Relaxed structures from a DFT study of P on Os's site at the I2 stacking fault on (0001) in Os (P63/mmc)

They can include metastable forms and reference structures, such as a clean host or a free molecule. Learned potentials proposed many of the starting structures, and made any amorphous part.

A guest at one site (Os143P), relaxed in r2SCAN:
144
Lattice="8.2144 -4.7426 0 0 9.4852 0 -1.3691 -0.7904 25.9871" pbc="T T T"
Os 6.844 -3.953 2.116
Os 2.736 -1.582 2.113
Os 5.476 -1.582 2.119
Os 1.367 0.789 2.127
Os 4.105 0.79 2.116
Os 6.843 0.789 2.12
Os -0.002 3.16 2.113
Os 2.737 3.16 2.116
Os 5.473 3.16 2.117
Os 1.368 5.534 2.119
Os 4.105 5.532 2.12
Os -0.001 7.904 2.116
Os 4.107 -2.372 4.278
Os 6.843 -2.373 4.287
Os 0 0 4.274
Os 2.736 0 4.277
Os 5.475 -0.002 4.277
Os 1.368 2.37 4.277
Os 4.106 2.37 4.289
Os 6.845 2.372 4.279
Os -0.001 4.743 4.278
Os 2.736 4.742 4.277
Os 5.476 4.742 4.279
Os 1.367 7.113 4.287
Os 2.736 -1.579 6.437
Os 4.104 0.788 6.441
Os 6.847 0.789 6.44
Os 0.001 3.158 6.437
Os 2.735 3.16 6.441
Os 5.473 3.16 6.445
Os 4.107 5.535 6.44
Os 6.852 -3.954 6.45
Os 5.479 -1.584 6.452
Os 1.366 0.789 6.454
Os 1.368 5.537 6.452
Os 0.002 7.911 6.45
Os 4.106 -2.37 8.575
Os 6.856 -2.38 8.599
Os 0.01 0.006 8.609
Os 2.736 0 8.592
Os 5.479 0.002 8.577
Os 1.368 2.369 8.592
Os 4.099 2.366 8.589
Os 6.842 2.372 8.575
Os 0.001 4.741 8.575
Os 2.741 4.744 8.577
Os 5.475 4.74 8.575
Os 1.367 7.127 8.599
Os 5.461 -1.592 10.742
Os 6.868 0.797 10.737
P 1.593 0.92 10.679
Os 5.471 3.159 10.739
Os 1.352 5.526 10.742
Os 4.124 5.549 10.737
Os 6.76 -3.972 10.759
Os 2.774 -1.64 10.76
Os 4.153 0.773 10.76
Os -0.033 3.222 10.76
Os 2.746 3.21 10.76
Os -0.06 7.84 10.759
Os 5.499 -3.146 13.002
Os 1.368 -0.83 13.007
Os 4.09 -0.782 12.989
Os 6.841 -0.811 13
Os -0.035 1.599 13.007
Os 2.771 1.6 13.016
Os 5.453 1.588 13.002
Os 1.368 3.933 12.989
Os 4.102 3.928 13.002
Os 6.873 3.968 12.979
Os 0.024 6.335 13.002
Os 2.718 6.33 13
Os 6.852 -2.377 15.141
Os 4.101 2.368 15.146
Os 1.367 7.122 15.141
Os 4.105 -2.374 15.164
Os 0 0 15.161
Os 2.731 -0.001 15.163
Os 5.474 -0.002 15.164
Os 1.364 2.365 15.163
Os 6.841 2.37 15.163
Os -0.004 4.742 15.164
Os 2.735 4.741 15.164
Os 5.473 4.74 15.163
Os 5.476 -3.161 17.299
Os 1.366 -0.791 17.309
Os 4.104 -0.791 17.296
Os 6.843 -0.792 17.3
Os -0.001 1.578 17.309
Os 2.736 1.579 17.307
Os 5.474 1.58 17.3
Os 1.367 3.95 17.296
Os 4.106 3.951 17.3
Os 6.846 3.953 17.295
Os 0 6.323 17.299
Os 2.735 6.322 17.3
Os 4.107 -2.373 19.471
Os 6.844 -2.372 19.465
Os -0.003 -0.002 19.473
Os 2.738 -0.001 19.47
Os 5.475 -0.001 19.472
Os 1.368 2.372 19.47
Os 4.107 2.371 19.465
Os 6.844 2.371 19.471
Os -0.001 4.743 19.471
Os 2.737 4.742 19.472
Os 5.475 4.742 19.471
Os 1.368 7.113 19.465
Os 5.476 -3.162 21.632
Os 1.369 -0.79 21.634
Os 4.107 -0.791 21.625
Os 6.845 -0.791 21.63
Os 0 1.581 21.634
Os 2.737 1.58 21.633
Os 5.475 1.58 21.63
Os 1.368 3.952 21.625
Os 4.106 3.952 21.63
Os 6.845 3.952 21.626
Os -0.001 6.323 21.632
Os 2.738 6.323 21.63
Os 4.106 -2.372 23.789
Os 6.843 -2.372 23.783
Os -0.002 -0.001 23.79
Os 2.738 -0.001 23.787
Os 5.474 -0.001 23.79
Os 1.368 2.371 23.787
Os 4.106 2.371 23.784
Os 6.844 2.37 23.787
Os -0.001 4.742 23.789
Os 2.736 4.741 23.79
Os 5.474 4.742 23.787
Os 1.368 7.112 23.783
Os 5.475 -3.164 25.949
Os 1.368 -0.791 25.946
Os 4.106 -0.79 25.947
Os 6.844 -0.791 25.949
Os -0.002 1.58 25.946
Os 2.736 1.58 25.95
Os 5.476 1.58 25.949
Os 1.369 3.951 25.947
Os 4.106 3.952 25.949
Os 6.845 3.952 25.943
Os -0.002 6.323 25.949
Os 2.736 6.322 25.949

A guest at one site (Os143P), relaxed in r2SCAN:
144
Lattice="8.2144 -4.7426 0 0 9.4852 0 -1.3691 -0.7904 25.9871" pbc="T T T"
Os 6.845 -3.953 2.119
Os 2.735 -1.58 2.127
Os 5.476 -1.582 2.115
Os 1.369 0.791 2.118
Os 4.106 0.791 2.114
Os 6.845 0.791 2.113
Os -0.001 3.158 2.127
Os 2.738 3.161 2.114
Os 5.478 3.163 2.129
Os 1.368 5.533 2.115
Os 4.108 5.532 2.113
Os -0.001 7.904 2.119
Os 4.106 -2.371 4.281
Os 6.845 -2.37 4.273
Os -0.001 0 4.298
Os 2.74 -0.001 4.273
Os 5.476 0 4.274
Os 1.369 2.373 4.273
Os 4.107 2.371 4.279
Os 6.844 2.37 4.275
Os 0 4.741 4.281
Os 2.738 4.742 4.274
Os 5.474 4.742 4.275
Os 1.37 7.113 4.273
Os 6.851 -3.957 6.434
Os 2.732 -1.578 6.443
Os 5.476 -1.579 6.441
Os 1.366 0.789 6.435
Os 4.109 0.79 6.44
Os 6.846 0.79 6.439
Os -0.001 3.155 6.443
Os 2.739 3.164 6.44
Os 5.483 3.166 6.445
Os 1.37 5.532 6.441
Os 4.107 5.534 6.439
Os -0.001 7.911 6.434
Os 4.109 -2.371 8.579
Os 6.854 -2.358 8.587
P 0.052 0.03 8.579
Os 2.752 -0.017 8.588
Os 5.482 0.003 8.583
Os 1.361 2.392 8.588
Os 4.105 2.37 8.578
Os 6.827 2.37 8.589
Os 0.001 4.744 8.579
Os 2.743 4.746 8.583
Os 5.466 4.727 8.589
Os 1.385 7.115 8.587
Os 2.717 -1.579 10.743
Os 5.468 -1.596 10.743
Os 4.094 0.802 10.745
Os 6.857 0.789 10.746
Os -0.009 3.142 10.743
Os 2.742 3.144 10.745
Os 5.482 3.165 10.741
Os 1.352 5.534 10.743
Os 4.112 5.544 10.746
Os 6.804 -3.932 10.783
Os 1.4 0.808 10.777
Os -0.003 7.859 10.783
Os 5.489 -3.172 12.96
Os 1.355 -0.778 12.997
Os 4.126 -0.784 13.008
Os 6.839 -0.774 13.007
Os 0.004 1.563 12.997
Os 2.72 1.571 12.959
Os 5.477 1.565 13.007
Os 1.385 3.965 13.008
Os 4.094 3.961 13.007
Os 6.863 3.962 13.001
Os -0.003 6.339 12.96
Os 2.749 6.31 13.007
Os 4.103 -2.371 15.163
Os 6.84 -2.374 15.163
Os -0.002 -0.001 15.168
Os 2.737 0.001 15.161
Os 5.474 -0.001 15.158
Os 1.369 2.37 15.161
Os 4.107 2.371 15.164
Os 6.846 2.369 15.161
Os -0.001 4.739 15.163
Os 2.736 4.742 15.158
Os 5.474 4.744 15.161
Os 1.364 7.11 15.163
Os 5.475 -3.161 17.298
Os 1.37 -0.793 17.301
Os 4.105 -0.791 17.308
Os 6.845 -0.792 17.306
Os -0.002 1.583 17.301
Os 2.737 1.58 17.296
Os 5.475 1.581 17.303
Os 1.367 3.951 17.308
Os 4.107 3.951 17.303
Os 6.842 3.95 17.304
Os 0 6.322 17.298
Os 2.737 6.323 17.306
Os 4.107 -2.371 19.471
Os 6.846 -2.372 19.474
Os -0.001 -0.001 19.467
Os 2.737 0.002 19.47
Os 5.476 0 19.461
Os 1.37 2.37 19.47
Os 4.109 2.372 19.474
Os 6.846 2.372 19.472
Os 0 4.742 19.471
Os 2.738 4.743 19.461
Os 5.477 4.743 19.472
Os 1.368 7.115 19.474
Os 5.477 -3.16 21.628
Os 1.37 -0.79 21.631
Os 4.108 -0.79 21.633
Os 6.845 -0.79 21.632
Os 0.001 1.581 21.631
Os 2.739 1.581 21.628
Os 5.476 1.58 21.631
Os 1.37 3.953 21.633
Os 4.107 3.953 21.631
Os 6.846 3.953 21.64
Os 0.001 6.323 21.628
Os 2.738 6.324 21.632
Os 4.107 -2.371 23.789
Os 6.845 -2.372 23.79
Os 0 0 23.783
Os 2.738 0.001 23.788
Os 5.476 0 23.785
Os 1.37 2.371 23.788
Os 4.108 2.372 23.791
Os 6.846 2.371 23.785
Os 0 4.742 23.789
Os 2.738 4.743 23.785
Os 5.476 4.743 23.785
Os 1.368 7.114 23.79
Os 5.477 -3.161 25.943
Os 1.368 -0.791 25.944
Os 6.845 -0.791 25.948
Os -0.001 1.58 25.944
Os 2.74 1.582 25.946
Os 5.476 1.582 25.944
Os 4.108 3.951 25.944
Os 0.001 6.324 25.943
Os 2.737 6.324 25.948
Os 4.107 -0.79 25.95
Os 1.369 3.952 25.95
Os 6.846 3.952 25.958

A guest at one site (Os143P), relaxed in r2SCAN:
144
Lattice="8.2144 -4.7426 0 0 9.4852 0 -1.3691 -0.7904 25.9871" pbc="T T T"
Os 6.844 -3.954 2.119
Os 2.735 -1.582 2.116
Os 5.474 -1.583 2.118
Os 1.366 0.789 2.138
Os 4.104 0.789 2.116
Os 6.844 0.79 2.112
Os -0.003 3.159 2.116
Os 2.735 3.16 2.116
Os 5.474 3.16 2.116
Os 1.366 5.532 2.118
Os 4.106 5.532 2.112
Os -0.003 7.904 2.119
Os 4.106 -2.371 4.27
Os 6.844 -2.376 4.277
Os 0.001 0 4.27
Os 2.729 0 4.277
Os 5.476 -0.002 4.273
Os 1.364 2.363 4.277
Os 4.101 2.368 4.274
Os 6.839 2.372 4.271
Os 0 4.742 4.27
Os 2.736 4.744 4.273
Os 5.474 4.737 4.271
Os 1.364 7.115 4.277
Os 6.828 -3.944 6.441
Os 2.734 -1.618 6.442
Os 5.469 -1.581 6.443
Os 4.123 0.804 6.442
Os 6.859 0.797 6.444
Os -0.034 3.177 6.442
Os 2.758 3.169 6.442
Os 5.474 3.16 6.445
Os 1.365 5.527 6.443
Os 4.12 5.542 6.444
Os -0.002 7.885 6.441
P 1.528 0.882 6.483
Os 4.11 -2.37 8.589
Os 6.847 -2.375 8.581
Os 0.009 0.005 8.581
Os 2.733 0.001 8.581
Os 5.481 -0.001 8.587
Os 1.368 2.367 8.581
Os 4.104 2.37 8.586
Os 6.843 2.373 8.588
Os 0.002 4.745 8.589
Os 2.74 4.747 8.587
Os 5.476 4.74 8.588
Os 1.367 7.117 8.581
Os 6.842 -3.971 10.746
Os 5.464 -1.578 10.739
Os 1.362 0.786 10.709
Os 5.482 3.165 10.744
Os 1.366 5.521 10.739
Os -0.017 7.911 10.746
Os 2.749 -1.577 10.754
Os 4.11 0.77 10.751
Os 6.839 0.786 10.751
Os 0.009 3.169 10.754
Os 2.722 3.174 10.751
Os 4.1 5.53 10.751
Os 5.49 -3.16 12.997
Os 1.372 -0.802 13.004
Os 4.107 -0.788 12.996
Os 6.855 -0.797 12.995
Os -0.008 1.59 13.004
Os 2.754 1.59 13.005
Os 5.469 1.582 12.993
Os 4.105 3.945 12.993
Os 1.371 3.951 12.996
Os 6.85 3.955 12.996
Os 0.009 6.334 12.997
Os 2.737 6.335 12.995
Os 4.106 -2.374 15.162
Os 6.844 -2.372 15.161
Os 0 0 15.161
Os 2.735 0 15.158
Os 5.476 -0.001 15.164
Os 1.367 2.369 15.158
Os 4.106 2.371 15.162
Os 6.843 2.369 15.162
Os -0.003 4.743 15.162
Os 2.737 4.743 15.164
Os 5.473 4.742 15.162
Os 1.368 7.113 15.161
Os 5.475 -3.163 17.303
Os 1.368 -0.791 17.303
Os 4.106 -0.791 17.3
Os 6.844 -0.79 17.302
Os -0.001 1.58 17.303
Os 2.735 1.579 17.303
Os 5.476 1.579 17.301
Os 1.368 3.951 17.3
Os 4.105 3.952 17.301
Os 6.845 3.952 17.3
Os -0.002 6.323 17.303
Os 2.737 6.322 17.302
Os 4.107 -2.371 19.471
Os 6.845 -2.371 19.469
Os -0.001 -0.001 19.477
Os 2.738 0 19.47
Os 5.475 -0.001 19.472
Os 1.369 2.371 19.47
Os 4.107 2.371 19.469
Os 6.845 2.371 19.47
Os 0 4.742 19.471
Os 2.737 4.742 19.472
Os 5.476 4.742 19.47
Os 1.369 7.113 19.469
Os 5.475 -3.162 21.632
Os 1.369 -0.791 21.631
Os 4.107 -0.791 21.632
Os 6.845 -0.79 21.632
Os 0 1.581 21.631
Os 2.738 1.581 21.633
Os 5.476 1.581 21.632
Os 1.368 3.952 21.632
Os 4.107 3.951 21.632
Os 6.845 3.952 21.629
Os -0.001 6.322 21.632
Os 2.738 6.323 21.632
Os 4.106 -2.372 23.788
Os 6.843 -2.373 23.784
Os -0.001 -0.001 23.796
Os 2.736 0.001 23.784
Os 5.475 -0.001 23.789
Os 1.368 2.369 23.784
Os 4.105 2.37 23.787
Os 6.845 2.371 23.784
Os -0.001 4.742 23.788
Os 2.737 4.742 23.789
Os 5.476 4.742 23.784
Os 1.366 7.113 23.784
Os 1.367 -0.792 25.949
Os 4.104 -0.791 25.947
Os 6.843 -0.792 25.947
Os -0.002 1.58 25.949
Os 5.476 1.581 25.947
Os 1.367 3.95 25.947
Os 4.107 3.952 25.947
Os 6.844 3.951 25.947
Os 2.736 6.322 25.947
Os 5.476 -3.164 25.956
Os 2.734 1.579 25.956
Os -0.002 6.324 25.956

A guest at one site (Os143P), relaxed in r2SCAN:
144
Lattice="8.2144 -4.7426 0 0 9.4852 0 -1.3691 -0.7904 25.9871" pbc="T T T"
Os 6.827 -3.943 2.117
Os 2.732 -1.616 2.116
Os 5.467 -1.581 2.115
Os 4.122 0.803 2.116
Os 6.857 0.796 2.116
P 1.52 0.877 2.116
Os -0.034 3.174 2.116
Os 2.757 3.168 2.116
Os 5.475 3.161 2.115
Os 1.364 5.525 2.115
Os 4.118 5.54 2.116
Os -0.002 7.884 2.117
Os 4.106 -2.371 4.281
Os 6.845 -2.377 4.273
Os 0.001 0 4.282
Os 2.731 -0.001 4.276
Os 5.477 -0.001 4.279
Os 1.365 2.366 4.276
Os 4.101 2.368 4.276
Os 6.841 2.372 4.28
Os -0.001 4.741 4.281
Os 2.738 4.744 4.279
Os 5.475 4.738 4.28
Os 1.365 7.117 4.273
Os 6.845 -3.952 6.443
Os 2.735 -1.582 6.446
Os 5.475 -1.583 6.44
Os 1.368 0.79 6.422
Os 4.105 0.791 6.445
Os 6.846 0.79 6.448
Os -0.003 3.16 6.446
Os 2.737 3.16 6.445
Os 5.474 3.161 6.443
Os 1.367 5.533 6.44
Os 4.107 5.534 6.448
Os 0 7.904 6.443
Os 4.107 -2.372 8.584
Os 6.846 -2.372 8.576
Os 0 0 8.583
Os 2.737 0 8.584
Os 5.475 0 8.584
Os 1.368 2.37 8.584
Os 4.105 2.37 8.576
Os 6.846 2.372 8.584
Os 0 4.742 8.584
Os 2.738 4.741 8.584
Os 5.477 4.743 8.584
Os 1.368 7.115 8.576
Os 6.844 -3.961 10.75
Os 5.467 -1.578 10.743
Os 1.362 0.786 10.73
Os 4.104 0.782 10.75
Os 6.838 0.786 10.741
Os 2.729 3.163 10.75
Os 5.476 3.162 10.747
Os 1.367 5.524 10.743
Os 4.1 5.529 10.741
Os -0.008 7.907 10.75
Os 2.738 -1.582 10.752
Os -0.001 3.162 10.752
Os 5.484 -3.159 13.003
Os 1.377 -0.798 13.002
Os 4.108 -0.79 12.995
Os 6.851 -0.796 13
Os -0.003 1.591 13.002
Os 2.744 1.584 13.004
Os 5.474 1.587 12.998
Os 4.111 3.947 12.998
Os 1.369 3.952 12.995
Os 6.844 3.951 12.995
Os 0.006 6.329 13.003
Os 2.737 6.331 13
Os 4.106 -2.373 15.162
Os 6.844 -2.373 15.161
Os -0.002 -0.001 15.166
Os 2.736 0 15.162
Os 5.474 -0.002 15.163
Os 1.368 2.369 15.162
Os 4.105 2.37 15.162
Os 6.844 2.37 15.16
Os -0.002 4.742 15.162
Os 2.736 4.742 15.163
Os 5.474 4.743 15.16
Os 1.367 7.113 15.161
Os 5.475 -3.163 17.305
Os 1.367 -0.791 17.301
Os 4.106 -0.791 17.302
Os 6.844 -0.791 17.303
Os -0.001 1.58 17.301
Os 2.736 1.58 17.305
Os 5.476 1.58 17.303
Os 1.368 3.951 17.302
Os 4.106 3.953 17.303
Os 6.844 3.952 17.299
Os -0.002 6.323 17.305
Os 2.737 6.322 17.303
Os 4.108 -2.372 19.472
Os 6.844 -2.373 19.467
Os 0 0 19.484
Os 2.737 0.001 19.469
Os 5.476 0 19.475
Os 1.37 2.37 19.469
Os 4.106 2.371 19.47
Os 6.847 2.372 19.468
Os 0 4.744 19.472
Os 2.738 4.742 19.475
Os 5.478 4.743 19.468
Os 1.367 7.114 19.467
Os 5.477 -3.163 21.642
Os 1.369 -0.791 21.633
Os 4.107 -0.79 21.63
Os 6.845 -0.791 21.631
Os -0.001 1.581 21.633
Os 2.737 1.58 21.642
Os 5.478 1.582 21.631
Os 1.369 3.952 21.63
Os 4.108 3.953 21.631
Os 6.846 3.953 21.633
Os -0.001 6.324 21.642
Os 2.737 6.323 21.631
Os 4.106 -2.372 23.79
Os 6.843 -2.373 23.784
Os 0 0 23.808
Os 2.737 0 23.785
Os 5.477 0 23.785
Os 1.368 2.371 23.785
Os 4.106 2.371 23.788
Os 6.845 2.372 23.789
Os -0.001 4.742 23.79
Os 2.739 4.743 23.785
Os 5.477 4.742 23.789
Os 1.367 7.112 23.784
Os 5.477 -3.166 25.95
Os -1.365 -0.788 25.944
Os 1.364 -0.791 25.946
Os 4.109 -0.791 25.944
Os 6.846 -0.791 25.942
Os -0.003 1.577 25.946
Os 2.733 1.578 25.946
Os 5.472 1.582 25.943
Os 4.106 3.948 25.943
Os 1.369 3.954 25.944
Os -0.003 6.327 25.95
Os 2.738 6.325 25.942

A guest at one site (Os143P), relaxed in r2SCAN:
144
Lattice="8.2144 -4.7426 0 0 9.4852 0 -1.3691 -0.7904 25.9871" pbc="T T T"
P 8.077 4.663 0.047
Os 6.842 -3.951 2.116
Os 2.737 -1.579 2.111
Os 5.474 -1.584 2.12
Os 1.362 0.786 2.109
Os 4.105 0.795 2.119
Os 6.844 0.787 2.119
Os 0.001 3.16 2.111
Os 2.741 3.157 2.119
Os 5.477 3.162 2.115
Os 1.365 5.533 2.12
Os 4.104 5.534 2.119
Os 0 7.901 2.116
Os 4.106 -2.371 4.272
Os 6.846 -2.37 4.281
Os -0.001 -0.001 4.251
Os 2.735 -0.001 4.272
Os 5.474 -0.001 4.277
Os 1.367 2.369 4.272
Os 4.106 2.371 4.275
Os 6.843 2.37 4.279
Os -0.001 4.742 4.272
Os 2.736 4.741 4.277
Os 5.474 4.741 4.279
Os 1.371 7.114 4.281
Os 6.846 -3.952 6.443
Os 2.738 -1.579 6.435
Os 5.476 -1.579 6.443
Os 1.368 0.79 6.444
Os 4.106 0.789 6.442
Os 6.845 0.791 6.444
Os 0.001 3.161 6.435
Os 2.736 3.162 6.442
Os 5.478 3.162 6.435
Os 1.37 5.532 6.443
Os 4.107 5.533 6.444
Os 0 7.905 6.443
Os 4.107 -2.37 8.583
Os 6.847 -2.37 8.586
Os 0.001 0 8.576
Os 2.739 0 8.586
Os 5.477 0.001 8.582
Os 1.369 2.372 8.586
Os 4.109 2.372 8.583
Os 6.845 2.373 8.585
Os 0.001 4.741 8.583
Os 2.739 4.743 8.582
Os 5.478 4.741 8.585
Os 1.371 7.115 8.586
Os 6.838 -3.948 10.746
Os 2.731 -1.584 10.742
Os 5.474 -1.585 10.743
Os 4.103 0.791 10.744
Os 6.845 0.791 10.745
Os -0.006 3.157 10.742
Os 2.737 3.157 10.744
Os 5.469 3.157 10.743
Os 1.364 5.534 10.743
Os 4.107 5.532 10.745
Os 0 7.896 10.746
Os 1.368 0.79 10.751
Os 5.478 -3.16 12.997
Os 1.372 -0.785 12.998
Os 4.114 -0.786 13.003
Os 6.848 -0.783 13.002
Os 0.006 1.581 12.998
Os 2.738 1.581 12.997
Os 5.483 1.58 12.999
Os 1.376 3.956 13.003
Os 4.11 3.958 12.999
Os 6.853 3.957 13.012
Os 0.003 6.324 12.997
Os 2.746 6.322 13.002
Os 4.107 -2.371 15.163
Os 6.845 -2.371 15.163
Os 0 0 15.16
Os 2.739 0 15.163
Os 5.477 0 15.162
Os 1.37 2.371 15.163
Os 4.108 2.372 15.163
Os 6.846 2.372 15.159
Os 0 4.742 15.163
Os 2.739 4.743 15.162
Os 5.477 4.743 15.159
Os 1.37 7.114 15.163
Os 5.479 -3.16 17.299
Os 1.369 -0.791 17.299
Os 4.108 -0.79 17.304
Os 6.846 -0.791 17.303
Os 0 1.581 17.299
Os 2.741 1.583 17.302
Os 5.477 1.583 17.299
Os 1.37 3.953 17.304
Os 4.109 3.952 17.299
Os 6.847 3.953 17.313
Os 0.002 6.325 17.299
Os 2.738 6.325 17.303
Os 4.11 -2.37 19.471
Os 6.848 -2.372 19.482
Os 0.003 0.002 19.471
Os 2.74 0.002 19.471
Os 5.48 0.003 19.47
Os 1.371 2.372 19.471
Os 4.113 2.375 19.482
Os 6.849 2.372 19.471
Os 0.002 4.745 19.471
Os 2.742 4.744 19.47
Os 5.478 4.745 19.471
Os 1.369 7.117 19.482
Os 5.48 -3.16 21.631
Os 1.372 -0.788 21.632
Os 4.11 -0.79 21.626
Os 6.849 -0.789 21.634
Os 0.004 1.583 21.632
Os 2.742 1.583 21.633
Os 5.48 1.583 21.632
Os 1.371 3.954 21.626
Os 4.111 3.955 21.632
Os 0.003 6.326 21.631
Os 2.741 6.326 21.634
Os 6.849 3.954 21.651
Os 4.108 -2.369 23.78
Os 6.849 -2.375 23.788
Os -0.002 -0.001 23.778
Os 2.743 0.004 23.781
Os 5.477 -0.002 23.783
Os 1.375 2.373 23.781
Os 4.116 2.376 23.786
Os 6.851 2.383 23.786
Os 0.002 4.742 23.78
Os 2.737 4.744 23.783
Os 5.489 4.741 23.786
Os 1.368 7.119 23.788
Os 2.747 -3.162 25.945
Os 5.481 -3.126 25.945
Os 1.389 -0.8 25.943
Os 4.097 -0.797 25.947
Os 0.002 1.603 25.943
Os 2.739 1.581 25.945
Os 5.457 1.574 25.945
Os 1.358 3.946 25.947
Os 4.091 3.939 25.945
Os -1.365 3.96 25.945
Os 0.033 6.31 25.945
